Relaxed point defects in Cu2ZnIn2S5 (Cm)

Each is one defect in a periodic cell, named by the atoms that it adds and removes. Nearby atoms may have rearranged, and its site needn't be the most stable one. Unless it was free, the lattice is the bulk crystal's, which may come from another functional.

S in place of one In atom (Cu10In9S26Zn5, charge +1), relaxed in r2SCAN:
50
Lattice="-1.4808 -7.8206 5.2722 -8.6525 1.9552 -5.2724 2.9616 -3.9103 -10.5444" pbc="T T T"
In -4.599 -3.889 -12.655
S -6.8 -7.831 -11.716
In -0.747 -4.031 -11.575
S -3.065 -3.914 -10.673
S 0.829 -3.908 -9.653
Cu -3.419 -1.973 -9.485
Cu -3.406 -5.815 -9.431
S -5.582 -9.759 -8.859
S -5.631 -1.948 -8.851
S -5.61 -5.861 -8.846
Zn 0.408 -5.739 -8.28
S -1.88 -1.974 -7.75
S -1.826 -9.792 -7.694
S -1.873 -5.831 -7.673
In -6.107 -7.813 -7.394
In -6.159 -3.895 -7.406
In -6.164 -0.014 -7.379
S 1.774 -5.861 -6.465
In -2.233 -7.834 -6.205
In -2.294 -3.865 -6.181
S -4.574 -7.859 -5.415
S -4.642 -3.902 -5.424
S -4.575 0.048 -5.438
Cu 1.489 -7.827 -5.298
Cu -8.648 -5.873 -5.284
Cu 1.465 -3.902 -5.283
S -0.615 -7.846 -4.364
S -0.657 -3.922 -4.349
Cu -4.964 -1.899 -4.29
Cu -4.896 -5.909 -4.25
S -7.1 -5.876 -3.559
S -7.191 -1.94 -3.61
Zn -1.061 -9.78 -3.099
Zn -1.112 -5.891 -3.095
Zn -1.14 -1.967 -3.118
S -3.408 -1.883 -2.672
S -3.363 -5.941 -2.629
In -7.456 -3.909 -2.106
S 0.267 -9.772 -1.211
S 0.208 -5.858 -1.193
S 0.185 -1.968 -1.206
In -3.717 -7.747 -1.052
S -3.765 -3.885 -0.488
Cu -10.113 -5.878 -0.026
Cu -0.207 -3.915 -0.002
S -5.823 -3.873 0.102
S -2.136 -7.827 0.876
S -2.311 -3.917 1.035
Cu -6.319 -5.868 1.1
Zn -2.495 -6.013 2.266

Cu in place of one S atom (Cu11In10S24Zn5, charge +1), relaxed in r2SCAN:
50
Lattice="-1.4808 -7.8206 5.2722 -8.6525 1.9552 -5.2724 2.9616 -3.9103 -10.5444" pbc="T T T"
In -4.619 -3.685 -12.729
In -0.843 -3.94 -11.477
S -3.148 -3.894 -10.665
Cu -7.17 -5.787 -10.504
Cu -7.173 -1.955 -10.536
S 0.777 -3.907 -9.602
Cu -3.432 -1.96 -9.461
Cu -3.448 -5.816 -9.449
Cu -5.525 -9.752 -9.307
S -5.63 -5.918 -8.803
S -5.629 -1.993 -8.801
Zn 0.433 -5.884 -8.321
S -1.856 -9.779 -7.685
S -1.878 -5.842 -7.739
S -1.873 -1.949 -7.735
In -6.096 -8.013 -7.44
In -6.097 -0.023 -7.392
In -6.123 -3.964 -7.335
S 1.768 -5.843 -6.468
S 1.767 -9.732 -6.404
In -2.286 -7.782 -6.207
In -2.256 -3.895 -6.203
S -4.6 -7.845 -5.391
S -4.574 -3.919 -5.357
S -4.587 -0.045 -5.354
Cu -8.655 -1.995 -5.219
S -0.661 -7.793 -4.356
S -0.655 -3.907 -4.32
Cu -4.91 -5.89 -4.215
Cu -4.924 -2.002 -4.153
S -7.106 -5.863 -3.531
S -7.112 -1.888 -3.516
Zn -1.029 -9.738 -3.059
Zn -1.046 -5.861 -3.06
Zn -1.054 -1.975 -3.046
S -3.378 -5.88 -2.464
S -3.368 -1.981 -2.432
In -7.576 -3.875 -2.123
S 0.284 -9.785 -1.185
S 0.239 -5.869 -1.161
S 0.279 -1.979 -1.133
In -3.712 -7.83 -0.936
In -3.737 -3.945 -0.925
Cu -0.279 0.014 -0.313
S -6.097 -3.878 -0.07
Cu -0.001 -7.835 0.007
Cu -5.999 -5.875 0.911
S -2.133 -7.834 0.968
S -2.146 -3.933 0.957
Zn -2.51 -5.879 2.226

Cu in place of one S atom (Cu11In10S24Zn5, charge -1), relaxed in r2SCAN:
50
Lattice="-1.4808 -7.8206 5.2722 -8.6525 1.9552 -5.2724 2.9616 -3.9103 -10.5444" pbc="T T T"
In -4.581 -3.891 -12.556
In -0.65 -3.066 -11.759
S -2.935 -3.877 -10.718
Cu 2.916 -3.9 -10.495
Cu -7.153 -1.969 -10.535
S 0.753 -3.878 -9.701
Cu -3.433 -1.964 -9.551
Cu -3.346 -5.788 -9.447
S -5.602 -9.773 -8.808
S -5.589 -5.83 -8.846
S -5.616 -1.975 -8.807
Zn 0.389 -5.832 -8.398
S -1.847 -2.068 -7.811
S -1.882 -5.98 -7.663
In -6.194 -0.014 -7.419
In -6.054 -7.784 -7.347
In -6.117 -3.923 -7.339
S 1.738 -5.845 -6.504
S 1.653 -9.761 -6.448
In -2.255 -4.003 -6.235
In -2.318 -8.093 -6.132
S -4.503 -0.076 -5.459
S -4.569 -3.858 -5.363
Cu 1.447 -7.777 -5.262
S -4.691 -7.713 -5.28
Cu -8.581 -5.877 -5.327
S -0.647 -3.931 -4.35
S -0.631 -7.754 -4.238
Cu -4.954 -5.76 -4.147
Cu -4.843 -1.944 -4.079
S -7.16 -5.82 -3.498
S -7.094 -1.936 -3.509
Zn -0.958 -9.794 -3.116
Zn -1.02 -5.843 -3.035
Zn -1.113 -2.035 -3.048
S -3.357 -5.83 -2.469
S -3.341 -1.924 -2.353
In -7.658 -3.862 -2.042
S 0.294 -9.798 -1.192
In -3.654 -7.892 -1.156
S 0.223 -1.953 -1.155
S 0.261 -5.817 -1.122
In -3.746 -3.882 -0.919
S -6.078 -3.906 -0.064
Cu -0.06 -3.882 0.094
S -2.135 -7.948 0.819
Cu -6.504 -5.947 0.803
S -2.213 -3.996 1.013
Cu -4.509 -7.511 1.668
Zn -2.667 -6.017 2.225

Cu in place of one S atom (Cu11In10S24Zn5, charge -3), loosely relaxed in r2SCAN:
50
Lattice="-1.4808 -7.8206 5.2722 -8.6525 1.9552 -5.2724 2.9616 -3.9103 -10.5444" pbc="T T T"
In -5.031 -3.783 -13.027
S -6.848 -7.956 -11.58
In -0.936 -3.892 -11.488
S -3.27 -3.775 -10.889
Cu -7.122 -1.943 -10.585
Cu -7.16 -5.974 -10.441
S 0.743 -4.038 -9.658
Cu -3.44 -5.615 -9.564
Cu -3.411 -1.92 -9.511
Cu -5.42 -9.995 -9.255
S -5.582 -5.75 -8.798
S -5.605 -1.898 -8.773
Zn 0.332 -5.923 -8.276
S -1.72 -2.12 -7.945
In -5.729 -8.083 -7.697
S -1.972 -5.867 -7.73
S -1.707 -9.724 -7.599
In -6.087 -3.875 -7.333
In -6.018 -0.009 -7.196
S -8.131 -7.886 -6.556
S 1.549 -5.965 -6.35
In -2.247 -3.831 -6.283
In -2.27 -7.779 -6.12
S -4.574 -7.738 -5.361
Cu -8.55 -5.99 -5.315
S -4.555 -3.765 -5.335
S -5.291 0.45 -4.852
S -0.653 -3.903 -4.385
S -0.648 -7.859 -4.283
Cu -4.841 -5.784 -4.167
Cu -5.006 -1.791 -4.146
S -7.054 -5.937 -3.494
S -7.181 -2.146 -3.476
Zn -1.011 -1.892 -3.186
Zn -1.043 -5.864 -3.07
Zn -0.923 -9.883 -3.03
S -3.297 -5.861 -2.456
S -3.329 -1.871 -2.507
In -7.525 -4.021 -1.996
S 0.218 -2.136 -1.27
S 0.276 -5.927 -1.189
In -3.585 -3.907 -1.038
In -4.195 -8.036 -0.876
Cu -0.265 -0.212 -0.242
S -5.877 -3.668 -0.138
Cu -0.027 -4.018 0.054
S -2.054 -7.816 0.86
S -2.151 -3.958 0.993
Cu -6.091 -5.363 1.275
Zn -2.378 -5.989 2.227

Cu in place of one S atom (Cu11In10S24Zn5, charge -2, atomic moments summing to 0.7 μB), loosely relaxed in r2SCAN:
50
Lattice="-1.4808 -7.8206 5.2722 -8.6525 1.9552 -5.2724 2.9616 -3.9103 -10.5444" pbc="T T T"
In -4.738 -3.846 -12.755
In -0.837 -3.909 -11.475
S -3.139 -3.875 -10.693
Cu -7.16 -5.888 -10.463
Cu -7.115 -1.937 -10.546
S 0.806 -3.966 -9.618
Cu -3.394 -1.915 -9.491
Cu -3.416 -5.757 -9.443
Cu -5.424 -10.025 -9.204
S -5.59 -5.817 -8.794
S -5.594 -1.919 -8.766
Zn 0.423 -5.893 -8.297
S -1.769 -2.017 -7.847
In -5.998 -8.113 -7.686
S -1.886 -5.859 -7.701
S -1.747 -9.739 -7.629
In -6.087 -3.909 -7.348
In -6.033 -0.011 -7.231
S -8.244 -7.843 -6.506
S 1.76 -9.811 -6.391
S 1.666 -5.905 -6.386
In -2.233 -3.826 -6.264
In -2.291 -7.779 -6.143
S -4.619 -7.794 -5.445
S -4.553 -3.798 -5.359
Cu -8.605 -5.928 -5.292
S -5.438 0.3 -4.815
S -0.634 -3.887 -4.376
S -0.646 -7.825 -4.321
Cu -4.863 -5.836 -4.231
Cu -5.028 -1.9 -4.105
S -7.072 -5.938 -3.516
S -7.217 -2.135 -3.453
Zn -1.021 -1.885 -3.186
Zn -1.019 -5.841 -3.082
Zn -0.986 -9.8 -3.028
S -3.288 -5.834 -2.535
S -3.343 -1.887 -2.508
In -7.558 -4.042 -2.01
S 0.205 -2.059 -1.253
S 0.279 -5.89 -1.186
In -3.606 -3.92 -1.059
In -4.208 -7.881 -0.914
Cu -0.253 -0.087 -0.315
S -5.911 -3.753 -0.133
Cu -0.022 -3.97 0.038
S -2.113 -7.802 0.836
S -2.152 -3.92 0.949
Cu -5.911 -5.627 1.028
Zn -2.414 -5.941 2.162

Cu in place of one In atom (Cu11In9S25Zn5, charge -2), relaxed in r2SCAN:
50
Lattice="-1.4808 -7.8206 5.2722 -8.6525 1.9552 -5.2724 2.9616 -3.9103 -10.5444" pbc="T T T"
In -4.622 -3.931 -12.644
In -0.759 -4.024 -11.57
S -3.08 -3.908 -10.657
S 0.798 -3.914 -9.626
Cu -3.398 -5.923 -9.527
Cu -3.416 -1.951 -9.482
S -5.612 -9.781 -8.831
S -5.609 -5.868 -8.835
S -5.629 -1.951 -8.826
Zn 0.464 -5.959 -8.429
S -1.866 -9.799 -7.737
S -1.874 -5.86 -7.742
S -1.881 -1.927 -7.722
In -6.103 -7.827 -7.378
In -6.131 -3.918 -7.371
In -6.113 0.019 -7.353
S 1.745 -9.774 -6.49
S 1.729 -5.863 -6.485
In -2.254 -7.842 -6.256
In -2.264 -3.906 -6.227
S -4.572 -7.798 -5.382
S -4.588 -3.905 -5.389
S -4.571 -0.017 -5.375
Cu 1.471 -7.829 -5.281
Cu 1.463 -3.913 -5.281
S -0.681 -7.809 -4.348
S -0.672 -3.899 -4.343
Cu -4.879 -5.851 -4.139
Cu -4.885 -1.971 -4.135
S -7.111 -5.851 -3.542
S -7.122 -1.973 -3.55
Zn -1.057 -9.786 -3.097
Zn -1.153 -5.847 -3.047
Zn -1.141 -1.946 -3.038
S -3.386 -5.719 -2.396
S -3.376 -2.101 -2.398
In -7.499 -3.904 -1.976
S 0.257 -9.767 -1.203
S 0.24 -5.86 -1.198
S 0.255 -1.968 -1.189
In -3.733 -7.686 -0.99
Cu -3.732 -3.915 -0.974
S -5.885 -3.916 -0.153
Cu -0.024 -7.814 0.013
Cu -0.09 -3.92 0.035
Cu -0.012 0.002 -0.01
S -2.259 -3.906 0.797
S -2.168 -7.821 0.93
Cu -6.357 -5.822 1.021
Zn -2.482 -5.772 2.116

Cu in place of one In atom (Cu11In9S25Zn5, charge -1, atomic moments summing to 0.9 μB), relaxed in r2SCAN:
50
Lattice="-1.4808 -7.8206 5.2722 -8.6525 1.9552 -5.2724 2.9616 -3.9103 -10.5444" pbc="T T T"
In -4.629 -3.909 -12.646
In -0.767 -4.018 -11.559
S -3.089 -3.909 -10.663
S 0.802 -3.913 -9.631
Cu -3.406 -5.924 -9.521
Cu -3.419 -1.954 -9.479
S -5.604 -9.765 -8.84
S -5.613 -5.869 -8.84
S -5.633 -1.953 -8.831
Zn 0.445 -5.941 -8.426
S -1.855 -9.805 -7.735
S -1.879 -5.864 -7.741
S -1.881 -1.927 -7.726
In -6.101 -7.819 -7.368
In -6.122 -3.915 -7.378
In -6.127 0.004 -7.359
S 1.772 -9.772 -6.48
S 1.725 -5.863 -6.496
In -2.249 -7.845 -6.247
In -2.263 -3.902 -6.233
S -4.565 -7.801 -5.375
S -4.587 -3.905 -5.385
S -4.578 -0.006 -5.381
Cu 1.469 -11.725 -5.279
Cu 1.474 -7.823 -5.284
Cu 1.463 -3.915 -5.285
S -0.674 -3.908 -4.35
S -0.673 -7.806 -4.346
Cu -4.872 -5.851 -4.138
Cu -4.899 -1.96 -4.147
S -7.141 -1.967 -3.559
S -7.106 -5.856 -3.532
Zn -1.055 -9.781 -3.095
Zn -1.138 -5.846 -3.054
Zn -1.148 -1.961 -3.064
S -3.376 -5.73 -2.392
S -3.4 -2.099 -2.407
In -7.486 -3.906 -1.988
S 0.261 -9.767 -1.201
S 0.248 -5.866 -1.194
S 0.229 -1.963 -1.195
In -3.73 -7.706 -0.989
Cu -3.72 -3.914 -0.976
S -5.86 -3.906 -0.134
Cu -0.015 -7.817 0.022
Cu -0.108 -3.923 0.034
S -2.272 -3.917 0.809
S -2.166 -7.826 0.934
Cu -6.351 -5.812 1.031
Zn -2.476 -5.797 2.138

Zn in place of one S atom (Cu10In10S24Zn6, charge +2), loosely relaxed in r2SCAN:
50
Lattice="-1.4808 -7.8206 5.2722 -8.6525 1.9552 -5.2724 2.9616 -3.9103 -10.5444" pbc="T T T"
In -4.578 -3.941 -12.653
In -0.787 -3.941 -11.556
S -3.073 -3.892 -10.667
Cu -7.169 -1.962 -10.54
S 0.817 -3.876 -9.656
Cu -3.397 -5.852 -9.515
Cu -3.416 -1.965 -9.481
S -5.563 -9.757 -8.823
S -5.587 -5.89 -8.83
S -5.606 -1.969 -8.845
Zn 0.418 -5.874 -8.38
S -1.845 -9.773 -7.759
S -1.868 -5.846 -7.785
S -1.87 -1.956 -7.762
In -6.1 -3.896 -7.367
In -6.054 -0.018 -7.384
In -6.12 -7.82 -7.328
S 1.761 -5.839 -6.525
In -2.285 -7.786 -6.278
In -2.26 -3.903 -6.244
Zn 1.555 -9.763 -6.095
S -4.568 -7.831 -5.377
S -4.571 -3.931 -5.39
S -4.558 -0.01 -5.368
Cu -8.63 -5.867 -5.276
Cu -8.621 -1.971 -5.296
Cu 1.413 -7.465 -5.029
Cu -8.685 1.63 -5.041
S -0.691 -7.844 -4.377
S -0.652 -3.919 -4.375
Cu -4.889 -5.878 -4.217
Cu -4.911 -1.978 -4.239
S -7.087 -5.874 -3.566
S -7.107 -1.979 -3.573
Zn -1.037 -5.831 -3.081
Zn -1.052 -1.982 -3.104
Zn -1.056 -9.777 -3.049
S -3.344 -5.885 -2.482
S -3.353 -1.976 -2.507
In -7.621 -3.932 -2.128
S 0.251 -9.783 -1.184
S 0.265 -5.881 -1.203
S 0.284 -1.978 -1.237
In -3.727 -7.837 -0.97
In -3.764 -3.928 -1.004
S -6.073 -3.893 -0.13
S -2.108 -7.83 0.925
S -2.123 -3.895 0.882
Cu -6.333 -5.844 1.018
Zn -2.633 -5.855 1.969

Zn in place of one S atom (Cu10In10S24Zn6, charge -2), loosely relaxed in r2SCAN:
50
Lattice="-1.4808 -7.8206 5.2722 -8.6525 1.9552 -5.2724 2.9616 -3.9103 -10.5444" pbc="T T T"
In -4.639 -3.952 -12.528
In -0.864 -3.692 -11.761
S -3.155 -3.974 -10.571
S 0.747 -3.884 -9.687
Cu -3.393 -1.965 -9.477
Cu -3.445 -5.905 -9.378
S -5.742 -9.809 -8.78
S -5.677 -5.932 -8.821
S -5.612 -1.999 -8.821
Zn 0.418 -5.78 -8.387
S -1.852 -5.782 -7.734
S -1.879 -1.916 -7.7
In -6.066 -3.962 -7.363
In -6.085 -0.03 -7.414
In -6.079 -7.838 -7.263
S 1.663 -9.784 -6.558
In -2.289 -8.096 -6.489
S 1.695 -5.898 -6.458
In -2.207 -3.908 -6.233
S -4.539 -3.929 -5.375
S -4.579 -0.082 -5.369
Cu 1.404 -11.694 -5.293
Cu 1.394 -7.874 -5.277
S -4.591 -7.788 -5.305
Cu -8.514 -5.927 -5.318
Cu 1.476 -3.957 -5.253
Cu -8.512 -1.946 -5.313
S -0.738 -7.827 -4.388
S -0.653 -3.959 -4.309
Cu -4.834 -5.853 -4.134
Cu -4.841 -2.03 -4.107
S -7.052 -5.851 -3.524
S -7.055 -1.952 -3.519
Zn -1.031 -9.777 -3.149
Zn -1.032 -5.942 -3.086
Zn -1.076 -2.029 -3.022
S -3.337 -5.908 -2.378
S -3.331 -2.127 -2.396
In -7.635 -3.896 -2.093
S 0.251 -9.842 -1.217
S 0.302 -5.885 -1.189
S 0.319 -1.928 -1.192
In -3.674 -7.828 -0.827
In -3.697 -3.982 -0.81
S -6.098 -3.924 -0.081
Cu -6.791 -5.93 0.657
S -1.951 -7.982 0.905
S -1.941 -3.785 0.887
Zn -2.453 -5.866 1.943
Zn -4.791 -5.912 2.147

Zn in place of one S atom (Cu10In10S24Zn6, charge -4), loosely relaxed in r2SCAN:
50
Lattice="-1.4808 -7.8206 5.2722 -8.6525 1.9552 -5.2724 2.9616 -3.9103 -10.5444" pbc="T T T"
Zn -4.184 -2.314 -14.532
In -4.9 -3.872 -12.707
In -1.039 -4.019 -11.266
S -3.521 -3.849 -10.586
Cu -7.078 -2.026 -10.573
Cu -7.178 -6.026 -10.49
S 1.05 -4.012 -9.642
Cu -3.51 -5.791 -9.436
Cu -3.333 -1.884 -9.434
Cu -3.37 -9.217 -9.084
S -5.684 -5.906 -8.768
S -5.58 -1.924 -8.768
Zn 0.42 -5.886 -8.388
S -1.613 -2.132 -7.901
S -1.917 -5.916 -7.766
S -1.744 -9.791 -7.61
In -5.627 -8.18 -7.59
In -6.08 -3.933 -7.395
In -6.016 -0.018 -7.212
S 1.732 -9.842 -6.536
S -8.047 -7.952 -6.508
S 1.506 -6.025 -6.386
In -2.229 -3.896 -6.322
In -2.163 -7.85 -6.155
Cu -8.541 -6.006 -5.356
S -4.547 -3.787 -5.4
S -4.473 -7.743 -5.311
S -5.304 0.468 -4.863
S -0.623 -3.965 -4.441
S -0.63 -7.883 -4.241
Cu -4.821 -5.761 -4.19
Cu -5.008 -1.794 -4.2
S -7.049 -5.947 -3.547
S -7.188 -2.125 -3.509
Zn -1.045 -1.916 -3.297
Zn -1.052 -5.868 -3.071
Zn -0.788 -9.944 -3.03
S -3.307 -1.918 -2.633
S -3.305 -5.863 -2.456
In -7.561 -4.035 -2.075
S 0.198 -2.124 -1.383
S 0.293 -5.921 -1.206
In -3.661 -3.844 -1.122
In -4.24 -8.055 -0.961
Cu -0.151 -0.149 -0.421
S -5.961 -3.754 -0.161
Cu -0.018 -3.979 0
S -2.093 -7.838 0.735
S -2.172 -3.921 0.861
Zn -2.494 -5.961 2.05

Zn in place of one S atom (Cu10In10S24Zn6, charge +1, atomic moments summing to 0.6 μB), loosely relaxed in r2SCAN:
50
Lattice="-1.4808 -7.8206 5.2722 -8.6525 1.9552 -5.2724 2.9616 -3.9103 -10.5444" pbc="T T T"
In -4.574 -3.966 -12.683
In -0.8 -3.934 -11.556
S -3.092 -3.895 -10.667
Cu -7.161 -1.96 -10.548
S 0.77 -3.911 -9.632
Cu -3.385 -5.868 -9.522
Cu -3.414 -1.956 -9.487
S -5.613 -9.758 -8.85
S -5.587 -5.899 -8.846
S -5.607 -1.969 -8.845
Zn 0.419 -5.917 -8.375
S -1.977 -9.782 -7.788
S -1.867 -5.859 -7.771
S -1.871 -1.946 -7.758
In -6.089 -3.905 -7.374
In -6.047 0.014 -7.411
In -6.119 -7.826 -7.34
S 1.768 -5.846 -6.522
In -2.282 -7.816 -6.279
Zn 1.505 -9.767 -6.184
In -2.24 -3.904 -6.247
S -4.569 -7.821 -5.383
S -4.551 -3.935 -5.401
S -4.554 -0.019 -5.394
Cu -8.624 -5.864 -5.269
Cu -8.595 -1.964 -5.284
Cu 1.402 -7.487 -5.039
S -0.712 -7.825 -4.358
S -0.643 -3.894 -4.37
Cu -4.876 -5.869 -4.208
Cu -4.881 -1.986 -4.239
S -7.063 -5.855 -3.574
S -7.062 -1.993 -3.576
Zn -1.057 -9.781 -3.062
Zn -1.027 -5.82 -3.081
Zn -1.036 -1.93 -3.12
S -3.322 -5.871 -2.486
S -3.328 -1.967 -2.504
In -7.657 -3.932 -2.042
S 0.249 -9.775 -1.191
S 0.279 -5.873 -1.204
S 0.29 -1.978 -1.246
In -3.717 -7.814 -0.964
In -3.698 -3.921 -0.977
S -5.977 -3.897 -0.116
Cu -0.084 -0.333 0.216
S -2.113 -7.776 0.931
S -2.091 -3.94 0.922
Cu -6.397 -5.855 0.967
Zn -2.679 -5.851 2.129

Zn in place of one S atom (Cu10In10S24Zn6, charge -1, atomic moments summing to 0.6 μB), loosely relaxed in r2SCAN:
50
Lattice="-1.4808 -7.8206 5.2722 -8.6525 1.9552 -5.2724 2.9616 -3.9103 -10.5444" pbc="T T T"
In -4.61 -3.951 -12.548
In -0.74 -3.843 -11.734
S -3.07 -3.952 -10.626
Cu 2.937 -3.901 -10.541
Cu -7.161 -1.994 -10.541
S 0.8 -3.914 -9.671
Cu -3.41 -1.976 -9.504
Cu -3.44 -5.858 -9.407
S -5.683 -9.8 -8.776
S -5.656 -5.914 -8.831
S -5.606 -1.992 -8.825
Zn 0.432 -5.798 -8.362
Zn -1.899 -9.789 -8.177
S -1.846 -5.725 -7.757
S -1.876 -1.949 -7.74
In -6.089 -3.954 -7.372
In -6.097 -0.045 -7.386
In -6.086 -7.821 -7.282
S 1.696 -9.789 -6.493
In -2.305 -7.922 -6.475
S 1.73 -5.897 -6.457
In -2.231 -3.89 -6.212
S -4.565 -3.926 -5.382
S -4.554 -0.057 -5.356
S -4.591 -7.788 -5.318
Cu 1.399 -7.85 -5.259
Cu -8.57 -5.916 -5.304
Cu -8.597 -1.966 -5.287
S -0.745 -7.833 -4.403
S -0.637 -3.959 -4.329
Cu -4.88 -5.85 -4.153
Cu -4.878 -2.014 -4.141
S -7.091 -5.872 -3.517
S -7.083 -1.962 -3.533
Zn -1.028 -9.788 -3.15
Zn -1.034 -5.94 -3.101
Zn -1.053 -2.04 -3.042
S -3.326 -2.152 -2.458
S -3.35 -5.915 -2.425
In -7.619 -3.905 -2.093
S 0.246 -9.824 -1.217
S 0.274 -5.89 -1.192
S 0.292 -1.958 -1.177
In -3.689 -7.863 -0.924
In -3.702 -3.985 -0.886
S -6.065 -3.893 -0.087
Cu -6.709 -5.887 0.677
S -2.039 -7.946 0.899
S -2.052 -3.874 0.926
Zn -2.414 -5.926 2.05

Zn in place of one S atom (Cu10In10S24Zn6, charge -3, atomic moments summing to 0.6 μB), loosely relaxed in r2SCAN:
50
Lattice="-1.4808 -7.8206 5.2722 -8.6525 1.9552 -5.2724 2.9616 -3.9103 -10.5444" pbc="T T T"
Zn -4.168 -2.284 -14.554
In -4.888 -3.89 -12.765
In -0.917 -3.921 -11.502
S -3.213 -3.864 -10.713
Cu -7.105 -1.997 -10.597
Cu -7.174 -6.015 -10.479
S 0.808 -4.052 -9.713
Cu -3.45 -5.743 -9.478
Cu -3.364 -1.93 -9.459
Cu -3.352 -9.214 -9.114
S -5.62 -5.823 -8.808
S -5.591 -1.962 -8.818
Zn 0.376 -5.925 -8.337
S -1.663 -2.117 -7.895
In -5.646 -8.112 -7.658
S -1.934 -5.912 -7.725
S -1.731 -9.741 -7.613
In -6.089 -3.912 -7.362
In -5.908 -0.056 -7.196
S -8.077 -7.949 -6.573
S 1.731 -9.875 -6.468
S 1.543 -6.007 -6.379
In -2.239 -3.872 -6.297
In -2.216 -7.814 -6.102
Cu -8.573 -6.036 -5.357
S -4.552 -3.772 -5.365
S -4.527 -7.762 -5.329
S -5.286 0.456 -4.794
S -0.641 -3.94 -4.411
S -0.628 -7.879 -4.252
Cu -4.855 -5.781 -4.2
Cu -5.014 -1.803 -4.152
S -7.075 -5.969 -3.548
S -7.198 -2.152 -3.487
Zn -1.006 -1.911 -3.234
Zn -0.861 -9.932 -3.053
Zn -1.037 -5.868 -3.063
S -3.306 -5.864 -2.486
S -3.328 -1.903 -2.53
In -7.575 -4.068 -2.057
S 0.264 -2.135 -1.352
S 0.283 -5.936 -1.186
In -3.654 -3.92 -1.064
In -4.26 -8.028 -0.989
Cu -0.239 -0.192 -0.376
S -5.954 -3.747 -0.156
Cu -0.016 -3.985 0.014
S -2.127 -7.853 0.751
S -2.16 -3.943 0.907
Zn -2.434 -5.988 2.09

Zn in place of one In atom (Cu10In9S25Zn6, charge -1), relaxed in r2SCAN:
50
Lattice="-1.4808 -7.8206 5.2722 -8.6525 1.9552 -5.2724 2.9616 -3.9103 -10.5444" pbc="T T T"
In -4.628 -3.914 -12.655
In -0.77 -3.98 -11.535
S -3.091 -3.899 -10.661
S 0.808 -3.912 -9.623
Cu -3.404 -5.891 -9.515
Cu -3.423 -1.947 -9.481
S -5.607 -9.768 -8.836
S -5.611 -5.868 -8.839
S -5.63 -1.956 -8.827
Zn 0.447 -5.928 -8.406
S -1.867 -9.794 -7.734
S -1.876 -5.86 -7.746
S -1.88 -1.927 -7.732
In -6.102 -7.82 -7.373
In -6.122 -3.92 -7.373
In -6.116 0.003 -7.356
S 1.75 -9.77 -6.485
S 1.729 -5.865 -6.488
In -2.255 -7.832 -6.243
In -2.267 -3.903 -6.233
S -4.57 -7.799 -5.376
S -4.584 -3.908 -5.384
S -4.577 -0.014 -5.369
Cu 1.47 -7.824 -5.28
Cu 1.468 -3.917 -5.282
S -0.67 -3.902 -4.352
S -0.678 -7.803 -4.342
Cu -4.889 -5.851 -4.153
Cu -4.899 -1.972 -4.155
S -7.125 -1.963 -3.561
S -7.109 -5.863 -3.544
Zn -1.048 -9.779 -3.09
Zn -1.108 -5.841 -3.057
Zn -1.103 -1.959 -3.059
S -3.376 -5.768 -2.404
S -3.374 -2.059 -2.408
In -7.53 -3.906 -2.037
S 0.26 -9.774 -1.199
S 0.247 -5.868 -1.192
S 0.25 -1.96 -1.192
In -3.743 -7.742 -0.968
Zn -3.745 -3.915 -0.96
S -5.934 -3.909 -0.149
Cu -0.015 -7.825 0.008
Cu -0.068 -3.918 0.01
S -2.237 -3.918 0.825
S -2.16 -7.828 0.928
Cu -6.355 -5.837 1.038
Zn -2.498 -5.822 2.144
Cu -1.487 -7.816 5.264

In in place of one S atom (Cu10In11S24Zn5, charge +1), loosely relaxed in r2SCAN:
50
Lattice="-1.4808 -7.8206 5.2722 -8.6525 1.9552 -5.2724 2.9616 -3.9103 -10.5444" pbc="T T T"
In -4.565 -3.981 -12.698
In -0.825 -3.941 -11.543
S -3.118 -3.903 -10.661
Cu -7.153 -1.963 -10.551
Cu 2.796 -4.361 -10.265
S 0.705 -3.949 -9.589
Cu -3.376 -5.878 -9.529
Cu -3.421 -1.959 -9.493
S -5.659 -9.754 -8.874
S -5.576 -5.9 -8.834
S -5.609 -1.967 -8.843
Zn 0.388 -5.956 -8.345
S -2.136 -9.79 -7.793
S -1.871 -1.949 -7.77
S -1.882 -5.872 -7.748
In -6.071 -3.896 -7.361
In -6.037 0.042 -7.436
In -6.117 -7.83 -7.331
S 1.775 -5.847 -6.521
In 1.487 -9.782 -6.254
In -2.292 -7.825 -6.263
In -2.225 -3.901 -6.249
S -4.577 -7.822 -5.375
S -4.529 -3.928 -5.396
S -4.543 -0.013 -5.426
Cu -8.619 -5.858 -5.27
Cu -8.556 -1.954 -5.284
Cu 1.391 -7.39 -4.958
S -0.631 -3.889 -4.371
S -0.728 -7.813 -4.338
Cu -4.837 -1.971 -4.254
Cu -4.858 -5.862 -4.21
S -7.038 -5.845 -3.596
S -7.003 -1.977 -3.595
Zn -1.057 -9.781 -3.051
Zn -1.016 -5.809 -3.074
Zn -1.032 -1.92 -3.134
S -3.303 -5.859 -2.498
S -3.307 -1.951 -2.508
In -7.514 -3.916 -1.998
S 0.295 -1.981 -1.257
S 0.25 -9.77 -1.184
S 0.294 -5.867 -1.202
In -3.71 -7.808 -0.992
In -3.602 -3.907 -0.977
S -5.854 -3.901 -0.085
S -2.123 -7.761 0.918
Cu -6.467 -5.865 0.901
S -2.048 -3.965 0.961
Zn -2.891 -5.861 2.052
